Relaxed point defects in BeSe (P63mc)

Each is one defect in a periodic cell, named by the atoms that it adds and removes. Nearby atoms may have rearranged, and its site needn't be the most stable one. Unless it was free, the lattice is the bulk crystal's, which may come from another functional.

As in place of one Se atom (AsBe28Se27, charge +1, atomic moments summing to 1.3 μB), loosely relaxed in r2SCAN+rVV10:
56
Lattice="-7.2687 -6.2949 0 -9.0859 3.1474 0 0 0 -11.9312" pbc="T T T"
Be -12.716 -3.15 -11.93
Be -9.068 -3.158 -11.927
Se -12.71 -3.156 -9.705
Se -9.064 -3.16 -9.662
Se -5.416 -3.144 -9.721
Se -10.889 0.002 -9.706
Se -7.266 -0.001 -9.714
Se -3.632 -0.001 -9.71
Se -9.07 3.129 -9.709
Be -7.189 -4.224 -9.022
Be -12.692 -1.059 -8.97
Be -9.07 -1.049 -8.953
Be -5.445 -1.048 -8.978
Be -1.812 -1.049 -8.974
Be -7.249 2.086 -8.96
Be -10.898 -4.209 -8.947
Se -10.929 -4.211 -6.709
As -7.339 -4.145 -6.709
Se -12.691 -1.052 -6.727
Se -5.471 -1.059 -6.735
Se -9.086 -1.047 -6.714
Se -1.825 -1.029 -6.731
Se -7.26 2.103 -6.717
Be -5.358 -3.129 -5.967
Be -9.132 -3.156 -5.9
Be -12.719 -3.147 -5.941
Be -10.885 0 -5.941
Be -7.278 -0.016 -5.946
Be -3.642 -0.001 -5.949
Be -9.081 3.049 -5.94
Se -5.485 -3.155 -3.756
Se -7.276 -6.275 -3.741
Se -12.726 -3.146 -3.725
Se -9.112 -3.145 -3.697
Se -10.917 -0.004 -3.73
Se -7.272 0.012 -3.734
Se -3.647 -0.003 -3.738
Be -9.107 -5.245 -2.974
Be -14.537 -2.096 -2.984
Be -10.921 -2.099 -2.956
Be -7.293 -2.087 -2.984
Be -3.642 -2.089 -2.995
Be -9.097 1.042 -2.986
Be -5.458 1.055 -2.973
Se -14.538 -2.099 -0.752
Se -3.632 -2.102 -0.761
Se -9.089 1.047 -0.753
Se -9.086 -5.249 -0.738
Se -10.898 -2.101 -0.724
Se -7.267 -2.103 -0.745
Se -5.451 1.052 -0.741
Be -5.438 -3.151 -0.025
Be -10.897 -0.005 -0.002
Be -7.261 -0.004 -0.012
Be -3.633 -0.007 -0.009
Be -9.077 3.143 -0.019

As in place of one Se atom (AsBe56Se55, charge -1), relaxed in r2SCAN+rVV10:
112
Lattice="0 -12.5898 0 -12.7202 3.1474 0 -5.4515 -3.1474 -11.9312" pbc="T T T"
Be -14.549 -12.582 -11.919
Be -10.903 -12.589 -11.927
Be -7.268 -12.604 -11.916
Be -16.356 -9.455 -11.917
Be -12.719 -9.444 -11.928
Be -9.085 -9.448 -11.927
Be -5.452 -9.449 -11.929
Be -14.538 -6.298 -11.927
Be -10.9 -6.29 -11.927
Be -7.256 -6.289 -11.918
Be -16.369 -3.141 -11.918
Be -12.726 -3.139 -11.927
Be -9.074 -3.142 -11.92
Be -5.451 -3.146 -11.863
Se -14.53 -12.593 -9.7
Se -10.897 -12.596 -9.702
Se -7.267 -12.584 -9.698
Se -16.346 -9.435 -9.698
Se -12.717 -9.444 -9.703
Se -9.088 -9.444 -9.703
Se -5.45 -9.442 -9.705
Se -14.532 -6.295 -9.702
Se -10.902 -6.295 -9.701
Se -7.273 -6.304 -9.699
Se -16.35 -3.159 -9.7
Se -9.092 -3.15 -9.701
Se -12.722 -3.146 -9.702
As -5.449 -3.149 -9.702
Be -5.446 -13.701 -8.973
Be -9.07 -13.646 -8.96
Be -14.544 -10.5 -8.959
Be -10.9 -10.498 -8.958
Be -7.268 -10.501 -8.961
Be -16.35 -7.353 -8.962
Be -12.717 -7.346 -8.957
Be -9.074 -7.344 -8.961
Be -5.451 -7.336 -8.959
Be -14.545 -4.193 -8.961
Be -10.897 -4.185 -8.961
Be -7.213 -4.168 -8.972
Be -16.407 -1.023 -8.971
Be -12.725 -1.039 -8.96
Se -5.449 -13.63 -6.703
Se -14.541 -10.492 -6.709
Se -10.901 -10.495 -6.714
Se -7.268 -10.492 -6.712
Se -3.632 -10.49 -6.714
Se -12.722 -7.349 -6.713
Se -9.086 -7.346 -6.712
Se -5.45 -7.34 -6.707
Se -14.536 -4.201 -6.712
Se -10.903 -4.198 -6.712
Se -7.272 -4.203 -6.699
Se -3.627 -4.199 -6.699
Se -9.081 -1.052 -6.709
Se -12.716 -1.05 -6.711
Be -7.256 -12.595 -5.962
Be -3.647 -12.593 -5.959
Be -12.724 -9.449 -5.958
Be -9.084 -9.443 -5.962
Be -5.451 -9.438 -5.967
Be -14.539 -6.295 -5.96
Be -10.904 -6.296 -5.965
Be -7.271 -6.285 -5.961
Be -3.631 -6.282 -5.963
Be -9.075 -3.157 -5.964
Be -12.721 -3.149 -5.965
Be -5.451 -3.145 -5.978
Be -14.546 -0.008 -5.961
Be -10.897 -0.006 -5.961
Se -3.638 -12.591 -3.731
Se -12.721 -9.443 -3.732
Se -9.083 -9.442 -3.735
Se -5.45 -9.444 -3.736
Se -1.818 -9.44 -3.733
Se -10.901 -6.291 -3.738
Se -7.27 -6.294 -3.73
Se -3.638 -6.293 -3.733
Se -1.819 -3.151 -3.733
Se -12.722 -3.142 -3.735
Se -9.085 -3.147 -3.733
Se -5.454 -3.149 -3.735
Se -10.902 -0.005 -3.734
Se -7.269 -0.001 -3.731
Be -5.453 -11.542 -2.979
Be -1.826 -11.54 -2.973
Be -10.9 -8.39 -2.975
Be -7.268 -8.392 -2.982
Be -3.636 -8.39 -2.982
Be -12.721 -5.243 -2.984
Be -9.086 -5.244 -2.979
Be -5.454 -5.241 -2.981
Be -1.822 -5.245 -2.978
Be -10.902 -2.101 -2.977
Be -7.267 -2.1 -2.981
Be -3.639 -2.101 -2.982
Be -12.724 1.041 -2.974
Be -9.088 1.048 -2.982
Se -1.82 -11.538 -0.756
Se -10.9 -8.39 -0.757
Se -12.721 1.048 -0.756
Se -7.268 -8.394 -0.747
Se -3.634 -8.397 -0.747
Se -12.722 -5.25 -0.749
Se -9.086 -5.249 -0.741
Se -5.449 -5.244 -0.741
Se -1.82 -5.247 -0.74
Se -10.903 -2.099 -0.741
Se -7.271 -2.095 -0.741
Se -3.632 -2.1 -0.745
Se -5.452 1.049 -0.741
Se -9.092 1.051 -0.747

As in place of one Se atom (AsBe56Se55, atomic moments summing to 0.6 μB), relaxed in r2SCAN+rVV10:
112
Lattice="0 -12.5898 0 -12.7202 3.1474 0 -5.4515 -3.1474 -11.9312" pbc="T T T"
Be -14.538 -12.591 -11.93
Be -12.72 -9.443 -11.93
Be -9.081 -9.436 -11.929
Be -5.451 -9.447 -11.929
Be -14.537 -6.303 -11.93
Be -10.896 -6.293 -11.928
Be -7.256 -6.278 -11.93
Be -16.355 -3.152 -11.928
As -5.389 -3.195 -9.756
Se -14.513 -12.595 -9.703
Se -10.9 -12.577 -9.704
Se -7.285 -12.582 -9.703
Se -16.385 -9.501 -9.707
Se -12.722 -9.446 -9.703
Se -9.075 -9.421 -9.703
Se -5.451 -9.446 -9.701
Se -14.54 -6.324 -9.704
Se -10.892 -6.294 -9.7
Se -7.23 -6.238 -9.7
Se -16.333 -3.168 -9.703
Se -12.719 -3.155 -9.703
Se -9.094 -3.137 -9.701
Be -14.541 -10.506 -8.951
Be -10.9 -10.481 -8.953
Be -16.368 -7.368 -8.953
Be -12.715 -7.351 -8.953
Be -9.069 -7.318 -8.952
Be -5.437 -7.335 -8.951
Be -14.535 -4.217 -8.953
Be -10.909 -4.195 -8.95
Be -16.346 -1.053 -8.952
Be -12.711 -1.052 -8.954
Be -9.098 -13.632 -8.95
Be -5.526 -13.637 -8.907
Be -7.271 -10.481 -8.948
Be -7.291 -4.117 -8.9
Se -5.46 -13.642 -6.699
Se -14.536 -10.499 -6.714
Se -10.897 -10.489 -6.718
Se -7.264 -10.492 -6.713
Se -3.634 -10.502 -6.721
Se -12.713 -7.348 -6.717
Se -9.076 -7.339 -6.72
Se -5.446 -7.343 -6.713
Se -14.531 -4.204 -6.714
Se -10.897 -4.196 -6.712
Se -7.269 -4.19 -6.688
Se -3.62 -4.208 -6.701
Se -12.715 -1.052 -6.714
Se -9.088 -1.047 -6.711
Be -7.274 -12.591 -5.955
Be -3.63 -12.597 -5.964
Be -12.719 -9.446 -5.967
Be -9.081 -9.441 -5.97
Be -5.446 -9.443 -5.968
Be -14.533 -6.301 -5.972
Be -10.897 -6.294 -5.968
Be -7.262 -6.296 -5.959
Be -3.625 -6.298 -5.958
Be -5.434 -3.159 -5.955
Be -12.717 -3.149 -5.964
Be -9.086 -3.142 -5.952
Be -14.535 -0.009 -5.957
Be -10.903 0.002 -5.965
Se -3.634 -12.589 -3.74
Se -12.72 -9.442 -3.745
Se -9.078 -9.444 -3.746
Se -5.448 -9.443 -3.743
Se -1.817 -9.438 -3.748
Se -10.902 -6.292 -3.745
Se -7.268 -6.297 -3.733
Se -3.63 -6.3 -3.733
Se -5.448 -3.152 -3.728
Se -1.816 -3.152 -3.734
Se -12.72 -3.147 -3.738
Se -9.085 -3.147 -3.731
Se -10.898 -0.005 -3.741
Se -7.27 0.001 -3.734
Be -5.452 -11.54 -2.987
Be -1.819 -11.535 -2.992
Be -10.897 -8.393 -3.002
Be -7.265 -8.396 -2.986
Be -3.634 -8.395 -2.983
Be -5.449 -5.251 -2.982
Be -12.722 -5.246 -2.989
Be -9.089 -5.248 -2.985
Be -1.816 -5.247 -2.98
Be -10.904 -2.1 -2.983
Be -7.267 -2.099 -2.983
Be -3.631 -2.097 -2.985
Be -12.716 1.045 -2.996
Be -9.088 1.05 -2.983
Se -1.82 -11.535 -0.764
Se -10.892 -8.395 -0.774
Se -12.712 1.042 -0.767
Se -7.267 -8.392 -0.746
Se -3.634 -8.388 -0.743
Se -9.091 -5.254 -0.744
Se -12.721 -5.249 -0.748
Se -5.45 -5.245 -0.743
Se -1.812 -5.238 -0.737
Se -10.903 -2.107 -0.744
Se -7.266 -2.104 -0.743
Se -3.629 -2.094 -0.744
Se -9.085 1.046 -0.744
Se -5.449 1.05 -0.747
Be -12.715 -9.439 -0.006
Be -5.45 -9.441 0
Be -1.817 -9.448 -0.005
Be -10.911 -6.313 -0.007
Be -7.266 -0.002 0.001
Be -3.625 0.008 -0.002
